Relaxed structures: Fd-3m ScNi2(111) on Cmce LaOS(111)

6 cells of ScNi2(111) on 2 of LaOS(111), with [10-1] along [11-2]; the film is strained by −0.3% and −4.2% in the plane and +1.8% along its normal. The learned potential PET-MAD placed the film on the substrate, for up to three pairs of terminations. DFT then relaxed up to 6 Å on each side of the interface, with the rest of the substrate held and the rest of the film rigid, and the same atoms of each slab alone.

The interface (40 La, 72 Ni, 40 O, 40 S and 36 Sc atoms), relaxed in r2SCAN+rVV10:
228
Lattice="4.8002 8.0192 0 -9.6598 8.0192 0 0 0 44.8" pbc="T T F"
S -8.623 8.359 6.584
S -1.393 8.359 6.584
La -1.698 1.607 7.173
La -2.933 5.776 7.165
La -4.128 9.626 7.173
La -5.363 13.796 7.165
O -3.125 3.44 7.34
O -5.555 11.459 7.34
O -4.535 7.398 7.396
O 2.695 7.398 7.396
S 0.323 3.397 8.318
S -0.285 5.409 8.329
S -2.107 11.416 8.318
S -2.715 13.428 8.329
S -8.538 8.381 8.681
S -1.308 8.381 8.681
O -3.669 5.484 9.296
O -4.91 9.453 9.333
O 2.32 9.453 9.333
O -6.099 13.503 9.296
La -6.544 11.174 9.499
La 0.686 11.174 9.499
La -5.357 7.133 9.584
La 1.873 7.133 9.584
La -0.758 1.983 10.905
La -1.958 5.967 10.911
La -3.188 10.002 10.905
La -4.388 13.986 10.911
O -2.462 3.666 11.202
S 0.865 4.639 11.213
O -4.892 11.685 11.202
S -1.565 12.659 11.213
O -3.625 7.647 11.251
O 3.605 7.647 11.251
S -6.986 7.747 12.214
S 0.244 7.747 12.214
S -7.592 9.75 12.216
S -0.362 9.75 12.216
O -1.258 1.843 13.192
S -5.771 4.831 13.213
S 1.459 4.831 13.213
O -2.446 5.812 13.235
O -3.688 9.862 13.192
O -4.876 13.832 13.235
La -2.924 3.502 13.569
La -4.139 7.512 13.569
La 3.091 7.512 13.569
La -5.354 11.522 13.569
La 0.435 2.33 14.854
La -0.78 6.339 14.854
La -1.995 10.349 14.854
La -3.21 14.358 14.854
O -1.231 3.99 15.232
O -2.473 8.039 15.188
O 4.757 8.039 15.188
S -6.378 9.021 15.211
S 0.853 9.021 15.211
O -3.661 12.009 15.232
S -4.556 4.101 16.207
S -5.163 6.105 16.209
S 2.067 6.105 16.209
S -6.986 12.121 16.207
O -0.016 2.167 17.228
O -1.258 6.217 17.185
S -5.771 9.205 17.206
S 1.459 9.205 17.206
O -2.446 10.186 17.228
O -3.688 14.236 17.185
La -1.709 3.867 17.562
La -2.924 7.877 17.562
La 4.306 7.877 17.562
La -4.139 11.886 17.562
La -6.795 6.704 18.847
La 0.435 6.704 18.847
La -8.01 10.713 18.847
La -0.78 10.713 18.847
O -0.043 4.394 19.181
S -3.948 5.375 19.204
O -8.461 8.364 19.225
O -1.231 8.364 19.225
O -2.473 12.413 19.181
S -6.378 13.395 19.204
S -2.733 2.46 20.202
S -4.556 8.476 20.2
S 2.674 8.476 20.2
S -5.163 10.479 20.202
O -1.272 10.592 21.14
O 1.206 2.566 21.182
S -3.3 5.559 21.193
O -7.285 6.525 21.211
O -0.017 6.577 21.234
S -5.81 13.603 21.255
La -0.558 4.24 21.494
La -1.679 8.258 21.534
La -9.019 8.248 21.585
La -2.895 12.237 21.559
La -5.564 7.037 22.743
La 0.57 11.096 22.727
La -6.883 11.098 22.799
La 1.573 6.997 23.006
O -7.19 8.756 23.132
O 0.043 8.793 23.089
O -1.151 12.795 23.102
O 1.116 4.676 23.178
S -1.423 2.25 23.437
S -2.455 5.114 24.072
S -5.334 14.953 24.098
S -2.919 7.184 24.211
S -3.082 10.303 24.169
O -5.959 6.784 25.138
O -7.619 10.842 25.102
O 0.285 10.916 25.147
La 0.021 4.06 25.197
O 0.277 6.64 25.222
La -0.79 8.846 25.272
La -7.817 8.41 25.403
La -1.488 12.56 25.441
S -4.354 12.81 26.156
Sc -4.334 7.035 26.449
S -0.78 1.442 26.632
Sc -6.499 11.527 26.622
Sc -3.2 2.95 26.694
S -5.422 9.288 26.744
Sc 3.853 6.829 26.753
Sc -3.327 10.589 26.96
Sc -0.19 6.587 27.172
Ni -4.208 4.802 28.214
Ni -1.775 4.738 28.336
Ni -9.102 8.654 28.33
Ni -1.791 8.745 28.31
Ni -0.636 10.748 28.262
Ni -0.576 2.75 28.396
Ni 0.688 4.704 28.431
Ni -6.689 8.696 28.395
Ni 0.565 8.764 28.405
Ni 2.907 8.783 28.407
Ni -4.264 12.697 28.396
Ni -1.869 12.72 28.424
Ni -7.888 6.663 28.462
Ni -2.874 6.692 28.511
Ni -4.17 8.69 28.515
Ni 1.867 6.722 28.566
Ni -5.421 10.664 28.738
Ni -6.657 12.789 28.658
Sc -5.438 6.713 29.63
Sc -7.873 10.702 29.734
Sc -2.976 2.803 29.753
Sc -2.982 10.781 29.918
Sc -5.389 14.799 29.85
Sc -0.573 6.759 30.021
Ni -0.539 12.107 30.304
Ni -0.589 4.107 30.363
Ni -7.857 8.118 30.357
Ni -2.958 8.12 30.407
Ni 1.814 8.155 30.408
Ni -5.35 12.142 30.5
Sc -0.613 1.461 30.913
Sc -0.554 9.493 30.915
Sc -2.995 13.486 30.94
Sc 1.865 5.404 30.992
Sc -3.03 5.465 30.951
Sc -5.438 9.393 30.981
Ni -5.392 5.476 32.343
Ni 0.635 3.447 32.384
Ni -1.779 3.466 32.385
Ni -0.568 5.454 32.402
Ni -6.61 7.462 32.384
Ni -4.189 7.474 32.405
Ni -1.779 7.47 32.41
Ni 0.633 7.471 32.407
Ni 3.036 7.475 32.405
Ni -7.83 9.463 32.386
Ni -2.975 9.475 32.404
Ni 1.821 9.488 32.401
Ni -6.605 11.455 32.417
Ni -4.19 11.474 32.443
Ni -1.781 11.487 32.376
Ni 0.616 11.489 32.374
Ni -5.414 13.484 32.442
Ni -4.226 15.487 32.392
Sc -0.56 1.459 33.902
Sc -2.98 5.469 33.902
Sc 1.84 5.469 33.902
Sc -5.4 9.478 33.902
Sc -0.58 9.478 33.902
Sc -3 13.488 33.902
Ni -2.972 2.812 34.391
Ni -5.392 6.822 34.391
Ni -0.572 6.822 34.391
Ni -7.812 10.831 34.391
Ni -2.992 10.831 34.391
Ni -5.412 14.841 34.391
Sc -0.57 4.163 34.934
Sc -7.81 8.173 34.934
Sc -2.99 8.173 34.934
Sc 1.83 8.173 34.934
Sc -5.409 12.183 34.934
Sc -0.589 12.183 34.934
Ni -1.767 2.163 36.364
Ni 0.642 2.158 36.365
Ni -2.982 4.161 36.368
Ni 1.838 4.161 36.368
Ni -6.598 6.168 36.365
Ni -4.187 6.173 36.364
Ni -1.778 6.168 36.365
Ni 0.633 6.173 36.364
Ni 3.042 6.168 36.365
Ni -5.402 8.171 36.368
Ni -0.582 8.171 36.368
Ni 4.238 8.171 36.368
Ni -6.607 10.182 36.364
Ni -4.198 10.177 36.365
Ni -1.787 10.182 36.364
Ni 0.622 10.177 36.365
Ni -3.002 12.181 36.368
Ni -4.207 14.192 36.364
Sc -0.571 4.18 37.926
Sc -7.811 8.19 37.926
Sc -2.991 8.19 37.926
Sc 1.829 8.19 37.926
Sc -5.41 12.199 37.926
Sc -0.59 12.199 37.926
Ni -0.57 1.506 38.271
Ni -2.99 5.516 38.271
Ni 1.83 5.516 38.271
Ni -5.41 9.525 38.271
Ni -0.59 9.525 38.271
Ni -3.01 13.535 38.271

The strained slab of Fd-3m ScNi2(111) alone (72 Ni and 36 Sc atoms), relaxed in r2SCAN+rVV10:
108
Lattice="4.8002 8.0192 0 -9.6598 8.0192 0 0 0 25.6" pbc="T T F"
Sc -2.926 2.757 7.209
Sc -5.346 6.766 7.209
Sc -0.526 6.766 7.209
Sc -7.766 10.776 7.209
Sc -2.946 10.776 7.209
Sc -5.366 14.786 7.209
Ni -0.514 2.745 8.547
Ni -1.74 4.768 8.549
Ni -7.754 6.755 8.547
Ni -2.934 6.755 8.547
Ni 1.886 6.755 8.547
Ni -8.979 8.778 8.549
Ni -4.159 8.778 8.549
Ni 0.661 8.778 8.549
Ni -5.354 10.764 8.547
Ni -0.533 10.764 8.547
Ni -6.579 12.787 8.549
Ni -1.759 12.787 8.549
Ni -4.121 4.771 8.559
Ni 0.699 4.77 8.559
Ni -6.54 8.78 8.559
Ni -1.72 8.78 8.559
Ni 3.1 8.78 8.559
Ni -4.14 12.79 8.559
Sc -2.93 2.762 10.056
Sc -5.35 6.771 10.056
Sc -0.53 6.771 10.056
Sc -7.77 10.781 10.056
Sc -2.95 10.781 10.056
Sc -5.37 14.791 10.056
Ni -0.526 4.107 10.514
Ni -7.766 8.117 10.514
Ni -2.946 8.117 10.514
Ni 1.874 8.117 10.514
Ni -5.366 12.127 10.514
Ni -0.546 12.127 10.514
Sc -0.521 1.453 11.068
Sc -2.941 5.462 11.068
Sc 1.879 5.462 11.068
Sc -5.36 9.472 11.068
Sc -0.54 9.472 11.068
Sc -2.96 13.481 11.068
Ni -4.142 3.462 12.531
Ni -1.727 3.462 12.532
Ni 0.678 3.462 12.531
Ni -5.35 5.462 12.53
Ni -0.53 5.462 12.53
Ni -8.967 7.471 12.532
Ni -6.562 7.471 12.531
Ni -4.147 7.471 12.532
Ni -1.742 7.471 12.531
Ni 0.673 7.471 12.532
Ni 3.078 7.471 12.531
Ni -7.77 9.472 12.53
Ni -2.95 9.472 12.53
Ni 1.87 9.472 12.53
Ni -6.567 11.481 12.532
Ni -4.162 11.481 12.531
Ni -1.747 11.481 12.532
Ni -5.37 13.482 12.53
Sc -0.52 1.457 14.031
Sc -2.94 5.467 14.031
Sc 1.88 5.467 14.031
Sc -5.36 9.476 14.031
Sc -0.54 9.476 14.031
Sc -2.959 13.486 14.031
Ni -2.932 2.81 14.52
Ni -5.352 6.819 14.52
Ni -0.532 6.819 14.52
Ni -7.772 10.829 14.52
Ni -2.952 10.829 14.52
Ni -5.372 14.839 14.52
Sc -0.529 4.161 15.063
Sc -7.769 8.171 15.063
Sc -2.949 8.171 15.063
Sc 1.871 8.171 15.063
Sc -5.369 12.18 15.063
Sc -0.549 12.18 15.063
Ni -1.727 2.161 16.493
Ni 0.682 2.156 16.494
Ni -2.942 4.159 16.497
Ni 1.878 4.159 16.497
Ni -6.558 6.165 16.494
Ni -4.147 6.171 16.493
Ni -1.738 6.165 16.494
Ni 0.673 6.171 16.493
Ni 3.082 6.165 16.494
Ni -5.362 8.169 16.497
Ni -0.542 8.169 16.497
Ni 4.278 8.169 16.497
Ni -6.567 10.18 16.493
Ni -4.158 10.175 16.494
Ni -1.747 10.18 16.493
Ni 0.662 10.175 16.494
Ni -2.962 12.178 16.497
Ni -4.166 14.19 16.493
Sc -0.53 4.178 18.055
Sc -7.77 8.187 18.055
Sc -2.95 8.187 18.055
Sc 1.87 8.187 18.055
Sc -5.37 12.197 18.055
Sc -0.55 12.197 18.055
Ni -0.53 1.504 18.4
Ni -2.95 5.513 18.4
Ni 1.87 5.513 18.4
Ni -5.37 9.523 18.4
Ni -0.55 9.523 18.4
Ni -2.97 13.533 18.4

The interface (40 La, 72 Ni, 40 O, 40 S and 36 Sc atoms), relaxed in r2SCAN+rVV10:
228
Lattice="4.8002 8.0192 0 -9.6598 8.0192 0 0 0 44.8" pbc="T T F"
S -8.623 8.359 6.598
S -1.393 8.359 6.598
La -1.698 1.607 7.187
La -2.933 5.776 7.178
La -4.128 9.626 7.187
La -5.363 13.796 7.178
O -3.125 3.44 7.354
O -4.535 7.398 7.41
O 2.695 7.398 7.41
O -5.555 11.459 7.354
S 0.323 3.397 8.331
S -0.285 5.409 8.342
S -2.107 11.416 8.331
S -2.715 13.428 8.342
S -8.538 8.381 8.695
S -1.308 8.381 8.695
O -3.669 5.484 9.31
O -4.91 9.453 9.346
O 2.32 9.453 9.346
O -6.099 13.503 9.31
La -6.544 11.174 9.512
La 0.686 11.174 9.512
La -5.357 7.133 9.597
La 1.873 7.133 9.597
La -0.758 1.983 10.918
La -1.958 5.967 10.925
La -3.188 10.002 10.918
La -4.388 13.986 10.925
O -2.462 3.666 11.215
S 0.865 4.639 11.227
O -4.892 11.685 11.215
S -1.565 12.659 11.227
O -3.625 7.647 11.264
O 3.605 7.647 11.264
S -6.986 7.747 12.227
S 0.244 7.747 12.227
S -7.592 9.75 12.23
S -0.362 9.75 12.23
O -1.258 1.843 13.205
S -5.771 4.831 13.226
S 1.459 4.831 13.226
O -2.446 5.812 13.249
O -3.688 9.862 13.205
O -4.876 13.832 13.249
La -2.924 3.502 13.583
La -4.139 7.512 13.583
La 3.091 7.512 13.583
La -5.354 11.522 13.583
La 0.435 2.33 14.867
La -0.78 6.339 14.867
La -1.995 10.349 14.867
La -3.21 14.358 14.867
O -1.231 3.99 15.245
O -2.473 8.039 15.202
O 4.757 8.039 15.202
S -6.378 9.021 15.224
S 0.853 9.021 15.224
O -3.661 12.009 15.245
S -4.556 4.101 16.22
S -5.163 6.105 16.223
S 2.067 6.105 16.223
S -6.986 12.121 16.22
O -0.016 2.167 17.242
O -1.258 6.217 17.198
S -5.771 9.205 17.219
S 1.459 9.205 17.219
O -2.446 10.186 17.242
O -3.688 14.236 17.198
La -1.709 3.867 17.576
La -2.924 7.877 17.576
La 4.306 7.877 17.576
La -4.139 11.886 17.576
La -6.795 6.704 18.86
La 0.435 6.704 18.86
La -8.01 10.713 18.86
La -0.78 10.713 18.86
O -0.043 4.394 19.195
S -3.948 5.375 19.217
O -8.461 8.364 19.238
O -1.231 8.364 19.238
O -2.473 12.413 19.195
S -6.378 13.395 19.217
S -2.733 2.46 20.216
S -4.556 8.476 20.213
S 2.674 8.476 20.213
S -5.163 10.479 20.216
O -1.244 10.556 21.116
O 1.258 2.603 21.186
S -3.364 5.533 21.248
O -7.282 6.553 21.235
O 0.003 6.521 21.268
S -5.814 13.533 21.272
La -1.782 8.225 21.5
La -8.977 8.297 21.544
La -2.991 12.207 21.521
La -0.499 4.175 21.568
La -5.628 7.036 22.847
La 0.394 10.969 22.765
La 1.577 7.053 22.963
La -6.829 11.071 23.003
O -0.092 8.649 23.145
O -1.259 12.698 23.138
O -7.248 8.754 23.192
O 1.162 4.761 23.315
S -1.054 1.9 23.424
S -3.482 9.911 23.428
S -4.758 12.865 24.196
S -2.498 4.51 24.348
S -3.259 6.475 24.557
S -5.65 14.631 24.959
O -0.251 10.729 25.105
O -6.383 6.698 25.208
La -1.34 8.566 25.228
La -2.12 12.324 25.23
La 0.128 4.287 25.412
La -8.138 8.446 25.38
O -7.643 10.774 25.495
O 0.01 6.686 25.65
Sc -3.655 3.035 26.463
Sc -4.979 6.81 26.631
S 3.06 9.165 26.62
S -3.798 9.104 26.727
Sc -7.221 10.988 27.485
Sc -0.083 6.855 27.674
Sc -5.343 14.871 27.653
Ni -5.161 4.36 28.18
Sc -2.794 10.944 28.21
Ni -2.524 8.189 28.326
Ni 2.019 8.308 28.344
Ni -7.665 8.396 28.279
Ni -0.067 4.353 28.378
Ni -5.068 12.337 28.423
Sc -0.42 1.808 28.705
Sc -2.739 5.459 28.779
Sc -2.539 13.89 28.788
Sc -5.198 9.247 28.862
Sc -0.182 9.675 29.008
Sc 2.147 5.523 29.099
Ni -3.869 3.637 30.323
Ni -1.469 3.624 30.331
Ni -5.083 5.657 30.301
Ni -1.455 7.592 30.313
Ni 3.33 7.628 30.287
Ni -8.778 7.669 30.257
Ni -7.531 9.657 30.31
Ni -1.482 11.671 30.335
Ni 0.961 3.606 30.397
Ni -0.277 5.62 30.387
Ni -6.346 7.624 30.428
Ni -3.863 7.599 30.361
Ni 0.931 7.611 30.36
Ni -2.663 9.602 30.39
Ni 2.125 9.629 30.442
Ni -6.282 11.592 30.351
Ni -3.905 11.632 30.393
Ni -5.092 13.655 30.364
Sc -0.248 1.62 31.752
Sc -2.665 5.64 31.784
Sc -5.086 9.644 31.82
Sc -2.716 13.655 31.787
Sc 2.148 5.648 31.934
Sc -0.295 9.647 31.891
Ni -5.116 15.03 32.345
Ni -2.671 3.013 32.359
Ni -5.084 6.978 32.363
Ni -0.278 6.996 32.37
Ni -7.489 10.984 32.37
Ni -2.675 11.003 32.369
Sc -5.078 4.355 32.838
Sc -0.274 4.312 32.854
Sc -7.512 8.338 32.852
Sc -2.697 8.316 32.87
Sc 2.148 8.369 32.859
Sc -5.092 12.345 32.873
Ni -0.256 0.325 34.349
Ni -1.47 2.335 34.348
Ni 0.948 2.335 34.345
Ni -2.676 4.335 34.349
Ni 2.144 4.335 34.349
Ni -6.292 6.345 34.345
Ni -3.89 6.345 34.348
Ni -1.472 6.345 34.345
Ni 0.93 6.345 34.348
Ni 3.348 6.345 34.345
Ni -5.096 8.345 34.349
Ni -0.276 8.345 34.349
Ni -6.309 10.354 34.348
Ni -3.892 10.355 34.345
Ni -1.489 10.354 34.348
Ni 0.928 10.355 34.345
Ni -2.696 12.354 34.349
Ni -3.909 14.364 34.348
Sc -5.085 4.347 35.861
Sc -0.265 4.347 35.861
Sc -7.505 8.356 35.861
Sc -2.685 8.356 35.861
Sc 2.135 8.356 35.861
Sc -5.105 12.366 35.861
Ni -0.259 1.681 36.306
Ni -2.679 5.69 36.306
Ni 2.141 5.69 36.306
Ni -5.099 9.7 36.306
Ni -0.279 9.7 36.306
Ni -2.699 13.71 36.306
Sc -2.674 3.036 37.063
Sc -5.094 7.046 37.063
Sc -0.274 7.046 37.063
Sc -7.514 11.056 37.063
Sc -2.694 11.056 37.063
Sc -5.114 15.065 37.063
Ni -0.266 3.049 38.218
Ni -3.9 5.038 38.223
Ni -1.46 5.04 38.226
Ni 0.92 5.038 38.223
Ni -7.506 7.058 38.218
Ni -2.686 7.058 38.218
Ni 2.134 7.058 38.218
Ni -8.7 9.05 38.226
Ni -6.32 9.048 38.223
Ni -3.88 9.05 38.226
Ni -1.5 9.048 38.223
Ni 0.94 9.05 38.226
Ni 3.32 9.048 38.223
Ni -5.106 11.068 38.218
Ni -0.286 11.068 38.218
Ni -6.3 13.059 38.226
Ni -3.92 13.057 38.223
Ni -1.48 13.059 38.226

The strained slab of Fd-3m ScNi2(111) alone (72 Ni and 36 Sc atoms), relaxed in r2SCAN+rVV10:
108
Lattice="4.8002 8.0192 0 -9.6598 8.0192 0 0 0 24" pbc="T T F"
Sc -2.669 2.861 6.723
Sc -5.093 6.87 6.723
Sc -0.267 6.868 6.72
Sc -7.51 10.882 6.723
Sc -2.688 10.881 6.721
Sc -5.113 14.889 6.718
Ni -5.089 4.241 7.337
Ni -0.268 4.242 7.338
Ni 2.133 8.249 7.337
Ni -7.509 8.251 7.337
Ni -2.687 8.252 7.337
Ni -5.108 12.262 7.338
Sc -0.262 1.575 7.939
Sc -2.683 5.588 7.938
Sc 2.137 5.587 7.942
Sc -5.102 9.597 7.939
Sc -0.283 9.594 7.938
Sc -2.707 13.606 7.939
Ni -3.872 3.584 9.322
Ni -1.478 3.586 9.323
Ni 0.947 3.584 9.324
Ni -5.089 5.601 9.315
Ni -0.269 5.601 9.317
Ni -8.718 7.595 9.325
Ni -6.292 7.594 9.323
Ni -3.898 7.595 9.323
Ni -1.472 7.594 9.323
Ni 0.922 7.595 9.324
Ni 3.348 7.594 9.325
Ni -7.509 9.611 9.316
Ni -2.689 9.611 9.316
Ni 2.131 9.611 9.315
Ni -6.318 11.604 9.324
Ni -3.892 11.603 9.324
Ni -1.498 11.605 9.323
Ni -5.109 13.62 9.317
Sc -0.261 1.589 10.848
Sc -2.682 5.598 10.848
Sc -5.101 9.607 10.848
Sc -0.281 9.608 10.848
Sc -2.7 13.617 10.848
Sc 2.139 5.597 10.85
Ni -2.677 2.935 11.341
Ni -5.096 6.945 11.341
Ni -0.276 6.945 11.341
Ni -7.516 10.954 11.341
Ni -2.696 10.954 11.341
Ni -5.116 14.964 11.342
Sc -5.091 4.286 11.845
Sc -0.273 4.287 11.844
Sc -7.512 8.296 11.844
Sc -2.692 8.296 11.844
Sc 2.128 8.296 11.844
Sc -5.111 12.306 11.844
Ni -0.264 0.278 13.333
Ni -1.477 2.288 13.332
Ni 0.94 2.288 13.329
Ni -2.684 4.288 13.333
Ni 2.136 4.288 13.333
Ni -6.299 6.298 13.329
Ni -3.897 6.298 13.332
Ni -1.479 6.298 13.329
Ni 0.923 6.298 13.332
Ni 3.341 6.298 13.329
Ni -5.104 8.298 13.333
Ni -0.284 8.298 13.333
Ni -6.317 10.307 13.332
Ni -3.899 10.308 13.329
Ni -1.497 10.307 13.332
Ni 0.921 10.308 13.329
Ni -2.703 12.307 13.333
Ni -3.917 14.317 13.332
Sc -5.093 4.3 14.845
Sc -0.273 4.3 14.845
Sc -7.513 8.309 14.845
Sc -2.693 8.309 14.845
Sc 2.127 8.309 14.845
Sc -5.113 12.319 14.845
Ni -0.267 1.634 15.29
Ni -2.686 5.643 15.29
Ni 2.134 5.643 15.29
Ni -5.106 9.653 15.29
Ni -0.286 9.653 15.29
Ni -2.706 13.663 15.29
Sc -2.682 2.989 16.047
Sc -5.102 6.999 16.047
Sc -0.282 6.999 16.047
Sc -7.522 11.009 16.047
Sc -2.702 11.009 16.047
Sc -5.122 15.018 16.047
Ni -0.274 3.002 17.202
Ni -3.907 4.991 17.207
Ni -1.468 4.993 17.211
Ni 0.913 4.991 17.207
Ni -7.514 7.011 17.202
Ni -2.694 7.011 17.202
Ni 2.126 7.011 17.202
Ni -8.708 9.003 17.211
Ni -6.327 9.001 17.207
Ni -3.888 9.003 17.211
Ni -1.507 9.001 17.207
Ni 0.932 9.003 17.211
Ni 3.313 9.001 17.207
Ni -5.114 11.021 17.202
Ni -0.294 11.021 17.202
Ni -6.308 13.012 17.211
Ni -3.927 13.01 17.207
Ni -1.488 13.012 17.211

The interface (40 La, 72 Ni, 40 O, 40 S and 36 Sc atoms), relaxed in r2SCAN+rVV10:
228
Lattice="4.8002 8.0192 0 -9.6598 8.0192 0 0 0 44.8" pbc="T T F"
S -8.623 8.359 6.631
S -1.393 8.359 6.631
La -1.698 1.607 7.22
La -2.933 5.776 7.212
La -4.128 9.626 7.22
La -5.363 13.796 7.212
O -3.125 3.44 7.387
O -4.535 7.398 7.443
O 2.695 7.398 7.443
O -5.555 11.459 7.387
S 0.323 3.397 8.365
S -0.285 5.409 8.376
S -2.107 11.416 8.365
S -2.715 13.428 8.376
S -8.538 8.381 8.728
S -1.308 8.381 8.728
O -3.669 5.484 9.343
O -6.099 13.503 9.343
O -4.91 9.453 9.38
O 2.32 9.453 9.38
La -6.544 11.174 9.546
La 0.686 11.174 9.546
La -5.357 7.133 9.631
La 1.873 7.133 9.631
La -0.758 1.983 10.951
La -1.958 5.967 10.958
La -3.188 10.002 10.951
La -4.388 13.986 10.958
O -2.462 3.666 11.249
O -4.892 11.685 11.249
S 0.865 4.639 11.26
O -3.625 7.647 11.298
O 3.605 7.647 11.298
S -1.565 12.659 11.26
S -6.986 7.747 12.261
S 0.244 7.747 12.261
S -7.592 9.75 12.263
S -0.362 9.75 12.263
O -1.258 1.843 13.239
O -3.688 9.862 13.239
S -5.771 4.831 13.26
S 1.459 4.831 13.26
O -2.446 5.812 13.282
O -4.876 13.832 13.282
La -2.924 3.502 13.616
La -4.139 7.512 13.616
La 3.091 7.512 13.616
La -5.354 11.522 13.616
La 0.435 2.33 14.901
La -0.78 6.339 14.901
La -1.995 10.349 14.901
La -3.21 14.358 14.901
O -2.473 8.039 15.235
O 4.757 8.039 15.235
O -1.231 3.99 15.279
S -6.378 9.021 15.258
S 0.853 9.021 15.258
O -3.661 12.009 15.279
S -4.556 4.101 16.254
S -5.163 6.105 16.256
S 2.067 6.105 16.256
S -6.986 12.121 16.254
O -1.258 6.217 17.232
O -3.688 14.236 17.232
O -0.016 2.167 17.275
S -5.771 9.205 17.253
S 1.459 9.205 17.253
O -2.446 10.186 17.275
La -1.709 3.867 17.609
La -2.924 7.877 17.609
La 4.306 7.877 17.609
La -4.139 11.886 17.609
La -6.795 6.704 18.894
La 0.435 6.704 18.894
La -8.01 10.713 18.894
La -0.78 10.713 18.894
O -0.043 4.394 19.228
O -2.473 12.413 19.228
S -3.948 5.375 19.251
O -8.461 8.364 19.272
O -1.231 8.364 19.272
S -6.378 13.395 19.251
S -2.733 2.46 20.249
S -4.556 8.476 20.247
S 2.674 8.476 20.247
S -5.163 10.479 20.249
O 1.259 2.599 21.322
S -3.319 5.543 21.288
O -7.133 6.587 21.256
O 0.101 6.567 21.282
O -1.142 10.637 21.282
S -5.764 13.576 21.287
La -2.953 12.259 21.548
La -0.537 4.227 21.572
La -8.949 8.215 21.562
La -1.722 8.213 21.553
La -5.519 7.098 22.86
La 1.65 7.083 22.916
La -6.921 11.068 23.149
La 0.354 11.077 23.058
O -0.085 8.707 23.314
O -1.253 12.807 23.331
O 1.096 4.768 23.369
O -7.274 8.723 23.354
S -3.571 9.789 23.373
S -1.245 1.781 23.535
S -4.621 13.919 23.686
S -2.303 5.771 23.759
La -8.794 8.398 25.19
La -1.544 8.437 25.21
La -2.658 12.37 25.184
La -0.247 4.333 25.269
O 1.386 2.622 25.509
O -1.095 10.71 25.569
S -4.485 7.168 25.926
S 2.835 5.892 26.032
O -0.266 6.552 26.084
S -4.891 10.53 26.133
O -7.473 6.562 26.196
S 1.575 9.121 26.4
Ni 1.278 6.793 27.29
Ni -5.992 6.702 27.43
Ni -4.734 8.783 27.411
Ni 1.344 2.693 27.451
Ni -1.177 10.796 27.525
Ni -3.492 6.698 27.727
Ni 3.751 6.779 27.748
Ni 1.346 10.775 27.75
Ni 2.473 4.74 27.798
Ni -1.104 6.694 27.774
Ni -3.556 10.831 27.815
Ni -3.567 14.771 27.819
Ni -1.058 2.742 27.852
Ni -2.319 4.746 27.931
Ni 0.025 8.774 27.899
Ni -5.978 10.794 27.895
Ni 0.133 0.795 28.004
Ni -2.361 12.816 28.042
Sc -4.764 4.731 28.895
Sc 0.126 4.694 28.944
Sc -7.095 8.718 28.919
Sc -2.403 8.738 28.933
Sc 2.462 8.693 28.851
Sc -4.806 12.766 29.068
Ni -4.797 7.39 29.608
Ni 0.059 7.331 29.722
Ni -7.294 11.345 29.726
Ni -2.28 11.284 29.741
Ni -2.353 3.339 29.764
Ni -4.774 15.328 29.779
Sc 0.075 10.038 30.144
Sc 0.073 1.996 30.224
Sc -7.141 6.037 30.248
Sc -2.335 6.02 30.221
Sc 2.443 6.041 30.165
Sc -4.77 10.038 30.186
Ni -2.34 1.984 31.722
Ni -3.547 3.993 31.721
Ni -1.131 3.989 31.722
Ni 1.257 3.998 31.72
Ni -4.754 5.996 31.652
Ni 0.078 5.985 31.706
Ni -8.365 8.001 31.715
Ni -5.958 8.018 31.679
Ni -3.553 8.013 31.656
Ni -1.134 8.001 31.705
Ni 1.273 8.006 31.691
Ni 3.663 8.002 31.71
Ni -7.177 9.996 31.693
Ni -2.339 9.996 31.724
Ni -5.982 12.019 31.671
Ni -3.565 12.004 31.686
Ni -1.138 12.016 31.712
Ni -4.776 14.013 31.741
Sc 0.074 1.977 33.181
Sc -7.165 5.987 33.181
Sc -2.345 5.987 33.181
Sc 2.475 5.987 33.181
Sc -4.765 9.996 33.181
Sc 0.055 9.996 33.181
Ni -4.753 4.63 33.709
Ni 0.067 4.63 33.709
Ni -7.173 8.64 33.709
Ni -2.353 8.64 33.709
Ni 2.467 8.64 33.709
Ni -4.773 12.65 33.709
Sc -2.336 3.283 34.19
Sc -4.756 7.293 34.19
Sc 0.064 7.293 34.19
Sc -7.176 11.302 34.19
Sc -2.356 11.302 34.19
Sc -4.776 15.312 34.19
Ni -1.135 1.272 35.718
Ni 0.071 3.283 35.722
Ni -5.953 5.283 35.717
Ni -3.555 5.282 35.718
Ni -1.133 5.283 35.717
Ni 1.265 5.282 35.718
Ni -7.169 7.292 35.722
Ni -2.349 7.292 35.722
Ni 2.471 7.292 35.722
Ni -8.373 9.293 35.717
Ni -5.975 9.291 35.718
Ni -3.553 9.293 35.717
Ni -1.155 9.291 35.718
Ni 1.267 9.293 35.717
Ni -4.769 11.302 35.722
Ni 0.051 11.302 35.722
Ni -5.973 13.303 35.717
Ni -3.575 13.301 35.718
Sc -2.335 3.281 37.113
Sc -4.755 7.291 37.113
Sc 0.065 7.291 37.113
Sc -7.175 11.3 37.113
Sc -2.355 11.3 37.113
Sc -4.775 15.31 37.113
Ni 0.078 1.93 37.697
Ni -2.342 5.94 37.697
Ni 2.478 5.94 37.697
Ni -4.762 9.949 37.697
Ni 0.058 9.949 37.697
Ni -2.361 13.959 37.697
Sc -4.743 4.572 38.261
Sc 0.077 4.572 38.261
Sc -7.163 8.582 38.261
Sc -2.343 8.582 38.261
Sc 2.477 8.582 38.261
Sc -4.763 12.591 38.261
